Relaxed surfaces of Ti17O32 (Imm2)

Miller indices refer to the conventional cell with roughly a = 7.7 Å, b = 7.7 Å, c = 19.1 Å. A slab's termination, or an adsorbate's site, needn't be the most stable one. Unless it was free, the lattice is the bulk crystal's, which may come from another functional.

A (100) slab (96 O and 51 Ti atoms, net moment 3 μB), relaxed in r2SCAN:
147
Lattice="7.6138 0 0 0 18.816 0 0 0 26.403" pbc="T T F"
O 0 9.743 7.173
O 3.807 9.746 7.204
O 1.902 11.395 7.208
O 5.711 11.395 7.208
O 1.914 7.528 7.404
O 5.699 7.528 7.404
O 0 13.598 7.435
O 3.807 13.618 7.376
Ti 1.9 9.353 7.517
Ti 5.714 9.353 7.517
Ti 3.807 11.791 7.521
Ti 0 11.773 7.573
O 1.902 4.983 9.103
O 5.711 4.983 9.103
Ti 3.807 14.15 9.148
O 0 16.131 9.143
O 3.807 16.236 9.102
O 0 2.605 9.22
Ti 1.898 6.991 9.167
Ti 5.716 6.991 9.167
Ti 0 14.127 9.195
Ti 0 0.67 9.294
O 0 6.577 9.26
O 3.807 6.649 9.299
O 1.854 9.091 9.299
O 5.76 9.091 9.299
O 0 12.041 9.346
O 3.807 12.096 9.286
O 1.909 14.569 9.275
O 5.704 14.569 9.275
O 1.596 18.422 9.286
O 6.018 18.422 9.286
O 3.807 2.825 9.395
Ti 0 4.57 9.423
Ti 3.807 4.63 9.492
Ti 1.908 16.513 9.49
Ti 5.706 16.513 9.49
O 3.807 0.359 11.209
Ti 3.807 2.376 11.211
O 0 4.459 11.233
O 1.883 7.447 11.249
O 5.731 7.447 11.249
Ti 1.85 9.347 11.193
Ti 5.764 9.347 11.193
O 3.807 9.719 11.203
Ti 3.807 11.884 11.223
O 0 13.714 11.239
O 3.807 13.785 11.165
O 0 0.354 11.269
O 1.903 1.979 11.262
O 5.71 1.979 11.262
Ti 0 2.487 11.302
O 3.807 4.415 11.278
O 0 9.758 11.303
O 1.908 11.38 11.294
O 5.706 11.38 11.294
Ti 0 11.807 11.321
O 1.938 16.784 11.271
O 5.676 16.784 11.271
Ti 1.937 18.814 11.325
Ti 5.677 18.814 11.325
O 0 2.701 13.201
O 3.807 2.803 13.201
Ti 0 4.663 13.201
Ti 3.807 4.709 13.201
O 1.896 5.096 13.201
O 5.718 5.096 13.201
O 0 6.746 13.201
O 3.807 6.718 13.201
Ti 1.882 7.027 13.201
Ti 5.732 7.027 13.201
O 2.075 9.115 13.201
O 5.539 9.115 13.201
Ti 3.807 10.017 13.201
O 3.807 11.992 13.201
O 0 12.126 13.201
Ti 3.807 13.982 13.201
Ti 0 14.097 13.201
O 1.917 14.424 13.201
O 5.697 14.424 13.201
O 0 16.046 13.201
O 3.807 16.046 13.201
Ti 1.936 16.384 13.201
Ti 5.677 16.384 13.201
O 1.882 18.402 13.201
O 5.732 18.402 13.201
O 0 0.354 15.134
O 1.903 1.979 15.141
O 5.71 1.979 15.141
Ti 0 2.487 15.101
O 3.807 4.415 15.125
O 0 9.758 15.1
O 1.908 11.38 15.109
O 5.706 11.38 15.109
Ti 0 11.807 15.082
O 1.938 16.784 15.132
O 5.676 16.784 15.132
Ti 1.937 18.814 15.078
Ti 5.677 18.814 15.078
O 3.807 0.359 15.194
Ti 3.807 2.376 15.192
O 0 4.459 15.17
O 1.883 7.447 15.154
O 5.731 7.447 15.154
Ti 1.85 9.347 15.21
Ti 5.764 9.347 15.21
O 3.807 9.719 15.2
Ti 3.807 11.884 15.18
O 0 13.714 15.164
O 3.807 13.785 15.238
Ti 3.807 4.63 16.911
Ti 1.908 16.513 16.913
Ti 5.706 16.513 16.913
O 3.807 2.825 17.008
Ti 0 4.57 16.98
Ti 0 0.67 17.109
O 0 6.577 17.143
O 3.807 6.649 17.104
O 1.854 9.091 17.104
O 5.76 9.091 17.104
O 0 12.041 17.057
O 3.807 12.096 17.116
O 1.909 14.569 17.128
O 5.704 14.569 17.128
O 1.596 18.422 17.117
O 6.018 18.422 17.117
O 0 2.605 17.183
Ti 1.898 6.991 17.236
Ti 5.716 6.991 17.236
Ti 0 14.127 17.208
O 1.902 4.983 17.3
O 5.711 4.983 17.3
Ti 3.807 14.15 17.255
O 0 16.131 17.26
O 3.807 16.236 17.301
Ti 0 11.773 18.83
Ti 1.9 9.353 18.886
Ti 5.714 9.353 18.886
Ti 3.807 11.791 18.882
O 1.914 7.528 18.999
O 5.699 7.528 18.999
O 0 13.598 18.968
O 3.807 13.618 19.027
O 0 9.743 19.23
O 3.807 9.746 19.199
O 1.902 11.395 19.195
O 5.711 11.395 19.195

A (001) slab (64 O and 34 Ti atoms, net moment 3.2 μB), relaxed in r2SCAN with the first 49 atoms held:
98
Lattice="7.6138 0 0 0 7.7472 0 0 0 32.1587" pbc="T T F"
O 0 0 12.001
O 3.807 0 12.033
O 0 3.874 12.121
O 3.807 3.874 12.09
Ti 1.889 0 12.365
Ti 5.725 0 12.365
Ti 1.907 3.874 12.405
Ti 5.707 3.874 12.405
O 1.9 1.943 12.816
O 5.714 1.943 12.816
O 1.9 5.805 12.816
O 5.714 5.805 12.816
O 1.828 0 14.379
O 5.786 0 14.379
O 2.088 3.874 14.501
O 5.525 3.874 14.501
Ti 1.849 1.839 14.757
Ti 5.764 1.839 14.757
Ti 1.849 5.908 14.757
Ti 5.764 5.908 14.757
O 3.807 1.863 15.115
O 3.807 5.884 15.115
O 0 1.978 15.154
O 0 5.769 15.154
Ti 3.807 3.874 15.401
O 1.904 1.945 16.758
O 5.71 1.945 16.758
O 1.904 5.803 16.758
O 5.71 5.803 16.758
Ti 0 1.948 17.183
Ti 3.807 1.884 17.25
Ti 0 5.799 17.183
Ti 3.807 5.864 17.25
O 3.807 3.874 17.374
O 0 0 17.533
O 0 3.874 17.517
O 3.807 0 17.577
O 0 1.935 19.117
O 0 5.812 19.117
O 3.807 1.911 19.195
O 3.807 5.836 19.195
Ti 3.807 3.874 19.405
Ti 0 0 19.467
Ti 3.807 0 19.522
Ti 0 3.874 19.465
O 1.908 3.874 19.818
O 5.706 3.874 19.818
O 1.895 0 19.903
O 5.719 0 19.903
O 1.971 1.946 7.297
O 5.779 1.947 7.295
O 1.835 5.8 7.295
O 5.643 5.801 7.297
Ti 3.643 1.935 7.813
Ti 7.451 1.941 7.807
Ti 0.163 5.806 7.807
Ti 3.971 5.812 7.813
O 0 0 8.095
O 3.807 0 8.108
O 0 3.874 8.139
O 3.807 3.874 8.135
O 3.74 1.939 9.708
O 7.548 1.94 9.703
O 0.066 5.807 9.703
O 3.874 5.808 9.708
Ti 0 0 10.021
Ti 3.807 0 10.047
Ti 0 3.874 10.061
Ti 3.807 3.874 10.056
O 1.902 0 10.428
O 5.711 0 10.428
O 1.902 3.874 10.487
O 5.712 3.873 10.487
O 0 3.874 21.447
O 3.807 3.874 21.43
O 0 0 21.512
O 3.807 0 21.535
Ti 5.71 0.001 21.791
Ti 1.916 3.875 21.763
Ti 5.697 3.872 21.763
Ti 1.904 7.746 21.791
O 1.934 1.927 22.217
O 5.679 1.927 22.217
O 1.935 5.821 22.217
O 5.68 5.82 22.217
O 1.885 3.873 23.827
O 5.728 3.874 23.827
O 1.765 0.001 23.972
O 5.849 -0.001 23.972
Ti 2.025 2.03 24.081
Ti 5.582 2.027 24.084
Ti 2.032 5.72 24.084
Ti 5.589 5.717 24.081
O 3.804 1.947 24.628
O 3.81 5.8 24.628
Ti 0 0 24.739
O 0.004 1.897 24.704
O 7.61 5.85 24.704

A (112) slab (96 O and 51 Ti atoms, net moment 2 μB), relaxed in r2SCAN with the first 89 atoms held:
147
Lattice="10.8623 0 0 0.0943 10.8627 0 0 0 30.8364" pbc="T T F"
O 6.618 4.424 11.611
O 1.11 4.569 11.604
O 8.005 1.687 11.66
O 2.574 1.763 11.704
O 2.615 7.134 11.675
O 8.058 7.139 11.666
O 1.305 9.934 11.698
O 6.717 9.857 11.676
O 10.768 7.67 11.979
O 9.437 10.464 12.028
O 5.283 2.364 12.053
O 10.727 2.366 12.05
O 9.334 5.009 12.07
O 3.926 5.054 12.07
O 5.337 7.808 12.058
O 4.008 10.536 12.072
Ti 5.321 4.099 12.929
Ti 3.911 1.329 13.024
Ti 9.35 1.29 13.011
Ti 10.768 9.428 12.994
Ti 5.337 9.482 13.025
Ti 10.689 3.992 13.115
Ti 3.947 6.821 13.066
Ti 9.349 6.865 13.125
O 10.674 0.301 13.996
O 5.243 0.378 14.04
O 5.284 5.776 14.027
O 10.726 5.782 14.017
O 3.957 8.502 14.025
O 9.392 3.013 14.055
O 9.368 8.559 14.08
O 4.038 3.08 14.184
O 6.676 3.703 14.332
O 2.529 1.011 14.398
O 7.956 1.004 14.409
O 1.222 3.726 14.371
O 2.574 6.436 14.402
O 8.005 6.488 14.432
O 1.237 9.11 14.374
O 6.665 9.184 14.414
Ti 8.066 2.704 15.348
Ti 1.23 10.806 15.344
Ti 2.419 2.674 15.399
Ti 1.201 5.472 15.403
Ti 6.662 5.545 15.412
Ti 2.574 8.123 15.375
Ti 8.005 8.173 15.404
Ti 6.669 10.837 15.372
Ti 5.243 3.246 15.695
O 1.093 1.709 16.314
O 6.447 1.854 16.307
O 2.533 4.424 16.369
O 7.952 4.419 16.378
O 1.191 7.143 16.379
O 6.642 7.22 16.401
O 2.574 9.835 16.363
O 8.005 9.911 16.407
O 5.243 4.955 16.682
O 3.912 7.749 16.731
O 3.809 2.295 16.773
O 9.263 2.339 16.773
O 10.674 5.093 16.761
O 9.345 7.821 16.775
O 5.296 10.514 16.753
O 10.714 10.512 16.756
Ti 10.658 1.385 17.632
Ti 5.243 6.714 17.697
Ti 10.674 6.768 17.728
Ti 3.919 9.438 17.714
Ti 9.342 9.477 17.727
Ti 5.164 1.278 17.818
Ti 9.284 4.107 17.769
Ti 3.823 4.15 17.828
O 5.201 3.067 18.72
O 10.621 3.061 18.73
O 9.294 5.787 18.728
O 5.243 8.45 18.699
O 10.674 8.526 18.743
O 3.867 0.298 18.758
O 3.843 5.844 18.783
O 9.375 0.365 18.887
O 1.151 0.989 19.035
O 6.559 1.011 19.074
O 7.911 3.722 19.105
O 2.48 3.773 19.135
O 6.574 6.395 19.077
O 1.14 6.47 19.117
O 2.525 9.152 19.112
O 7.96 9.159 19.101
O 10.434 5.075 7.348
O 9.508 2.322 7.407
O 9.568 7.87 7.384
O 10.728 10.522 7.463
Ti 10.615 6.629 8.254
Ti 10.555 1.151 8.437
Ti 9.498 3.823 8.362
Ti 9.638 9.342 8.452
O 10.728 3.135 9.447
O 9.328 0.356 9.45
O 7.884 3.747 9.535
O 9.438 5.866 9.518
O 1.354 6.409 9.521
O 10.816 8.505 9.468
O 1.337 1.058 9.593
O 7.954 9.155 9.584
O 2.771 9.296 9.75
O 6.576 1.061 9.769
O 2.62 3.745 9.791
O 6.615 6.524 9.777
Ti 7.85 5.398 10.616
Ti 7.937 10.797 10.637
Ti 6.764 2.557 10.73
Ti 1.338 2.667 10.652
Ti 2.57 5.306 10.688
Ti 1.449 8.226 10.701
Ti 2.563 10.758 10.734
Ti 6.817 8.033 10.755
Ti 10.747 5.981 10.97
Ti 6.69 8.232 19.949
Ti 6.643 2.87 20.027
Ti 2.383 5.577 20.047
Ti 2.465 0.128 20.055
Ti 1.246 2.779 20.115
Ti 7.792 5.453 20.126
Ti 1.289 8.174 20.116
Ti 7.699 10.847 20.213
Ti 10.613 0.331 20.337
O 6.43 9.748 20.949
O 2.508 1.663 21.004
O 6.506 4.372 21
O 2.5 7.093 21.042
O 10.601 2.031 21.246
O 1.214 4.376 21.245
O 7.778 7.127 21.165
O 1.156 9.967 21.199
O 7.675 1.682 21.263
O 9.261 5.092 21.342
O 10.648 7.865 21.389
O 9.176 10.408 21.419
Ti 9.407 6.973 22.306
Ti 10.502 4.363 22.407
Ti 9.292 1.533 22.479
Ti 10.393 9.597 22.579
O 9.547 3.096 23.351
O 10.499 5.837 23.372
O 9.272 8.395 23.414
O 10.259 0.302 23.501

A (112) slab (96 O and 51 Ti atoms, net moment 2.3 μB), relaxed in r2SCAN with the first 65 atoms held:
147
Lattice="10.8623 0 0 0.0943 10.8627 0 0 0 28.6612" pbc="T T F"
O 9.388 0.353 11.746
O 5.337 3.016 11.717
O 5.389 8.497 11.738
O 10.81 8.491 11.748
O 3.937 0.411 11.801
O 10.768 3.093 11.761
O 4.055 5.728 11.776
O 9.563 5.794 11.905
O 1.234 1.036 12.134
O 6.668 0.962 12.095
O 2.62 3.719 12.13
O 8.054 3.725 12.118
O 1.34 6.418 12.053
O 6.748 6.44 12.092
O 8.1 9.151 12.123
O 2.668 9.203 12.152
Ti 2.574 0.025 13.125
Ti 1.238 2.689 13.092
Ti 6.661 2.658 13.065
Ti 2.729 5.418 13.069
Ti 7.945 5.388 13.12
Ti 6.727 8.187 13.124
Ti 1.325 8.259 13.132
Ti 8.1 10.838 13.096
Ti 10.768 5.961 13.416
O 6.618 4.424 14.035
O 1.11 4.569 14.028
O 8.005 1.687 14.084
O 2.574 1.763 14.128
O 2.615 7.134 14.099
O 8.058 7.139 14.09
O 1.305 9.934 14.122
O 6.717 9.857 14.1
O 10.768 7.67 14.403
O 5.283 2.364 14.477
O 10.727 2.366 14.474
O 9.334 5.009 14.494
O 3.926 5.054 14.494
O 5.337 7.808 14.482
O 4.008 10.536 14.496
O 9.437 10.464 14.452
Ti 3.911 1.329 15.448
Ti 9.35 1.29 15.435
Ti 5.321 4.099 15.353
Ti 10.768 9.428 15.418
Ti 5.337 9.482 15.449
Ti 10.689 3.992 15.539
Ti 3.947 6.821 15.49
Ti 9.349 6.865 15.549
O 10.674 0.301 16.42
O 10.726 5.782 16.441
O 3.957 8.502 16.449
O 5.243 0.378 16.464
O 9.392 3.013 16.479
O 5.284 5.776 16.451
O 9.368 8.559 16.504
O 4.038 3.08 16.608
O 2.529 1.011 16.822
O 7.956 1.004 16.833
O 1.222 3.726 16.795
O 6.676 3.703 16.756
O 2.574 6.436 16.826
O 1.237 9.11 16.798
O 6.665 9.184 16.838
O 8.005 6.488 16.856
O 8.068 1.24 7.433
O 2.423 6.489 7.36
O 2.514 1.104 7.464
O 1.318 3.778 7.504
O 6.846 3.925 7.457
O 8.018 6.619 7.521
O 1.294 9.307 7.508
O 6.734 9.357 7.529
Ti 2.384 8.012 8.313
Ti 7.067 0.094 8.475
Ti 2.423 2.611 8.469
Ti 7.92 2.732 8.469
Ti 1.455 5.293 8.464
Ti 6.903 5.373 8.477
Ti 7.984 8.104 8.481
Ti 1.633 10.767 8.508
Ti 5.115 8.863 8.644
O 3.04 9.854 9.234
O 6.475 7.47 9.326
O 6.721 1.844 9.437
O 2.709 4.498 9.445
O 1.246 7.206 9.444
O 8.348 10.011 9.37
O 1.264 1.761 9.511
O 8.121 4.582 9.497
O 5.514 10.526 9.628
O 4.008 2.371 9.684
O 9.447 2.435 9.718
O 5.4 5.132 9.718
O 10.767 5.104 9.723
O 3.964 7.66 9.685
O 9.391 7.805 9.756
O 0.114 10.517 9.824
Ti 5.287 1.268 10.75
Ti 10.791 6.785 10.669
Ti 10.727 1.318 10.774
Ti 4.041 3.977 10.752
Ti 9.468 4.017 10.774
Ti 5.295 6.704 10.819
Ti 9.562 9.509 10.836
Ti 4.11 9.565 10.903
Ti 1.282 10.857 17.73
Ti 8.05 2.724 17.793
Ti 1.248 5.484 17.789
Ti 6.709 5.51 17.807
Ti 2.535 8.155 17.794
Ti 8.008 8.197 17.812
Ti 6.758 10.847 17.784
Ti 2.373 2.69 17.866
Ti 5.284 3.059 18.054
O 1.127 1.656 18.826
O 7.986 4.388 18.837
O 1.231 7.098 18.85
O 2.588 9.82 18.803
O 6.514 1.794 18.856
O 2.503 4.366 18.908
O 6.641 7.061 18.921
O 8.009 9.845 18.878
O 5.284 4.736 19.009
O 3.799 2.198 19.13
O 9.261 2.253 19.145
O 10.737 4.996 19.056
O 3.912 7.735 19.091
O 9.315 7.721 19.109
O 10.808 10.418 19.067
O 5.361 10.516 19.142
Ti 4.105 9.612 20.025
Ti 10.489 1.439 20.139
Ti 9.556 4.18 20.091
Ti 10.531 6.88 20.099
Ti 5.144 6.992 20.148
Ti 9.623 9.602 20.093
Ti 3.976 4.19 20.226
Ti 4.958 1.382 20.306
O 3.831 0.188 21.125
O 9.452 0.227 21.117
O 10.628 2.97 21.076
O 4.164 5.738 21.113
O 9.48 5.676 21.091
O 10.67 8.385 21.075
O 5.192 8.473 21.1
O 4.961 2.943 21.232

A (001) slab (64 O and 34 Ti atoms, net moment 2.8 μB), relaxed in r2SCAN with the first 49 atoms held:
98
Lattice="7.6138 0 0 0 7.7472 0 0 0 31.9531" pbc="T T F"
O 0 1.935 12.088
O 0 5.812 12.088
O 3.807 1.911 12.166
O 3.807 5.836 12.166
Ti 0 0 12.438
Ti 0 3.874 12.436
Ti 3.807 3.874 12.376
Ti 3.807 0 12.493
O 1.908 3.874 12.789
O 5.706 3.874 12.789
O 1.895 0 12.874
O 5.719 0 12.874
O 0 3.874 14.412
O 3.807 3.874 14.38
O 0 0 14.469
O 3.807 0 14.5
Ti 1.918 3.874 14.744
Ti 5.696 3.874 14.744
Ti 1.9 0 14.784
Ti 5.714 0 14.784
O 1.907 1.931 15.195
O 5.707 1.931 15.195
O 1.907 5.816 15.195
O 5.707 5.816 15.195
O 1.979 3.874 16.758
O 5.635 3.874 16.758
O 1.718 0 16.88
O 5.895 0 16.88
Ti 1.958 2.034 17.136
Ti 5.656 2.034 17.136
Ti 1.958 5.713 17.136
Ti 5.656 5.713 17.136
O 3.807 1.896 17.533
O 0 2.01 17.494
O 0 5.737 17.494
O 3.807 5.851 17.533
Ti 0 0 17.78
O 1.903 1.929 19.137
O 5.711 1.929 19.137
O 1.903 5.818 19.137
O 5.711 5.818 19.137
Ti 3.807 1.925 19.562
Ti 0 1.99 19.629
Ti 0 5.757 19.629
Ti 3.807 5.822 19.562
O 0 0 19.753
O 3.807 0 19.896
O 3.807 3.874 19.912
O 0 3.874 19.956
O 1.834 0 7.278
O 5.78 0 7.278
O 2.143 3.874 7.473
O 5.471 3.873 7.473
Ti 1.843 1.76 7.856
Ti 5.772 1.76 7.856
Ti 1.842 5.987 7.856
Ti 5.771 5.987 7.856
O 3.807 1.89 8.042
O 3.807 5.857 8.042
O 0 2.025 8.082
O 0 5.723 8.082
Ti 3.807 3.874 8.299
O 1.91 1.884 9.739
O 5.704 1.884 9.74
O 1.91 5.863 9.74
O 5.704 5.864 9.739
Ti 0 1.943 10.174
Ti 0 5.804 10.174
Ti 3.807 1.89 10.253
O 3.807 3.874 10.313
Ti 3.807 5.857 10.253
O 0 0 10.491
O 3.807 0 10.545
O 0 3.874 10.472
O 3.812 1.936 21.493
O 7.611 1.923 21.54
O 0.003 5.824 21.54
O 3.802 5.811 21.493
Ti 0 0 21.942
Ti 3.807 0 21.851
Ti 0 3.874 21.938
Ti 3.807 3.874 21.856
O 5.705 0.073 22.234
O 1.909 7.674 22.234
O 1.908 3.783 22.272
O 5.706 3.965 22.272
O 0 0 23.813
O 3.807 0 23.838
O 0 3.874 23.881
O 3.807 3.874 23.876
Ti 5.685 0.193 24.162
Ti 1.921 3.647 24.179
Ti 5.693 4.1 24.179
Ti 1.929 7.554 24.162
O 5.709 1.834 24.686
O 1.905 1.986 24.676
O 5.709 5.761 24.676
O 1.905 5.913 24.686

A (116) slab (128 O and 68 Ti atoms, net moment 4 μB), relaxed in r2SCAN with the first 74 atoms held:
196
Lattice="10.8623 0 0 0.2829 18.8124 0 0 0 25.4967" pbc="T T F"
Ti 2.514 4.664 10.915
Ti 8.16 4.716 10.885
Ti 8.194 14.098 10.903
Ti 4.201 18.77 10.87
Ti 9.625 18.797 10.901
Ti 4.041 9.423 10.968
Ti 9.443 9.431 11.041
Ti 2.763 14.127 10.953
O 1.187 3.372 11.225
O 5.525 17.421 11.229
O 6.541 3.501 11.292
O 5.379 8.037 11.278
O 10.82 8.047 11.272
O 6.811 12.747 11.282
O 1.4 12.803 11.34
O 10.957 17.466 11.306
Ti 5.337 5.012 11.458
O 3.903 3.649 11.915
O 9.357 3.688 11.937
O 2.668 8.421 11.932
O 9.531 13.096 11.89
O 2.808 17.823 11.938
O 8.243 17.835 11.932
O 8.1 8.451 11.984
O 4.103 13.136 11.965
Ti 10.753 2.431 12.205
Ti 10.862 11.717 12.209
Ti 6.849 16.437 12.218
Ti 5.258 2.246 12.312
Ti 1.295 7.086 12.318
Ti 5.431 11.748 12.263
Ti 1.426 16.45 12.257
Ti 6.756 7.144 12.361
O 3.961 0.928 12.636
O 2.627 5.695 12.63
O 8.046 5.686 12.636
O 4.051 10.398 12.638
O 8.194 15.086 12.615
O 9.463 10.421 12.715
O 2.763 15.13 12.691
O 9.469 0.921 12.781
O 1.245 1.387 13.221
O 5.337 5.999 13.167
O 1.331 10.751 13.245
O 6.653 1.387 13.266
O 10.768 6.078 13.304
O 6.76 10.795 13.317
O 5.472 15.476 13.294
O 10.916 15.479 13.292
Ti 2.635 0.013 13.601
Ti 2.668 9.395 13.619
Ti 4.099 14.095 13.617
Ti 9.538 14.067 13.586
Ti 8.133 18.774 13.631
Ti 9.378 4.72 13.684
Ti 8.1 9.424 13.669
Ti 3.918 4.729 13.756
O 10.862 12.719 13.945
O 6.807 17.482 13.941
O 5.295 3.344 13.988
O 10.716 3.334 13.994
O 1.286 8.045 13.998
O 5.431 12.763 14.022
O 1.299 17.61 14.007
O 6.736 8.1 14.055
Ti 10.674 0.309 14.173
O 8.005 3.719 14.648
O 4.006 8.394 14.606
O 2.717 13.132 14.647
O 9.523 17.759 14.631
O 2.574 3.749 14.7
O 9.44 8.434 14.68
O 8.145 13.121 14.654
O 4.115 17.798 14.653
O 9.403 10.142 7.337
O 1.558 1.414 7.823
O 7.049 1.514 7.812
O 4.889 6.209 7.824
O 10.464 6.16 7.842
O 1.539 10.802 7.82
O 5.117 15.624 7.84
O 10.544 15.56 7.869
O 6.706 10.774 7.96
Ti 7.935 9.539 8.334
O 6.896 7.997 8.418
Ti 2.682 9.439 8.385
O 10.728 3.359 8.496
Ti 4.099 4.706 8.456
Ti 9.608 4.699 8.471
Ti 10.763 9.93 8.49
Ti 9.737 14.062 8.535
Ti 4.279 14.173 8.549
Ti 2.618 18.744 8.52
Ti 7.783 0.037 8.597
O 5.298 3.5 8.633
O 1.14 8.378 8.569
O 10.88 12.76 8.647
O 1.488 17.416 8.588
O 6.924 17.512 8.593
O 5.421 12.879 8.673
O 2.511 3.838 9.112
O 7.997 3.87 9.139
O 4.182 8.562 9.132
O 8.109 13.26 9.122
O 2.656 13.383 9.118
O 4.267 17.988 9.09
O 9.721 17.986 9.143
O 9.509 8.468 9.249
Ti 5.56 7.231 9.27
Ti 1.145 2.368 9.385
Ti 6.634 2.358 9.408
Ti 5.608 16.52 9.393
Ti 10.96 16.505 9.424
Ti 10.86 7.075 9.467
Ti 6.697 11.816 9.507
Ti 1.433 11.9 9.585
O 8.128 10.441 9.976
O 2.765 10.503 9.989
O 2.391 0.889 10.082
O 4.123 5.615 10.122
O 9.612 5.627 10.084
O 9.71 15.018 10.107
O 4.276 15.084 10.13
O 7.908 1.078 10.178
O 10.851 10.709 10.377
O 5.209 1.412 10.519
O 10.654 1.435 10.519
O 6.727 6.083 10.456
O 1.383 6.153 10.48
O 6.932 15.524 10.493
O 5.421 10.803 10.596
O 1.477 15.537 10.576
Ti 5.238 7.004 14.841
Ti 1.507 11.857 14.834
Ti 10.718 7.024 14.92
Ti 6.744 11.717 14.935
Ti 10.828 16.388 14.942
Ti 5.445 16.566 14.865
Ti 6.704 2.4 14.953
Ti 1.251 2.491 15.047
O 2.424 0.932 15.411
O 9.426 5.645 15.377
O 2.572 10.354 15.388
O 8.095 10.4 15.42
O 9.582 15.018 15.367
O 7.852 0.891 15.474
O 3.997 5.643 15.457
O 4.3 14.983 15.625
O 6.834 6.152 15.738
O 10.534 1.304 15.759
O 5.061 1.557 15.804
O 1.36 6.141 15.81
O 5.285 10.74 15.823
O 1.596 15.624 15.762
O 6.91 15.513 16.13
Ti 8.208 14.043 16.254
Ti 3.751 0.127 16.513
Ti 8.038 4.658 16.494
Ti 3.882 9.244 16.476
Ti 9.221 9.203 16.467
Ti 2.666 14.1 16.541
Ti 2.6 4.647 16.566
O 1.221 12.651 16.622
O 5.537 17.658 16.642
Ti 9.157 0 16.728
O 6.763 3.206 16.787
O 5.156 7.807 16.771
O 10.552 7.815 16.842
O 6.667 12.788 16.808
O 10.847 17.367 16.79
O 1.355 3.183 16.884
Ti 5.438 14.339 17.103
Ti 10.496 2.378 17.31
O 9.401 3.752 17.326
Ti 6.784 7.075 17.289
O 2.503 8.4 17.299
Ti 1.578 16.577 17.335
Ti 5.104 2.459 17.368
O 4.007 3.819 17.424
Ti 1.34 7.07 17.371
O 10.095 10.552 17.362
Ti 5.194 11.572 17.42
O 3.986 12.952 17.353
O 2.859 17.776 17.375
O 7.913 8.486 17.462
Ti 10.568 12.267 17.61
Ti 6.759 16.774 17.564
O 9.24 13.512 17.67
O 8.261 17.686 17.698
O 7.526 5.613 18.042
O 4.216 1.025 18.071
O 2.096 5.618 18.112
O 4.371 10.142 18.085
O 2.163 14.997 18.084
O 9.744 0.941 18.201
O 5.939 15.383 18.51
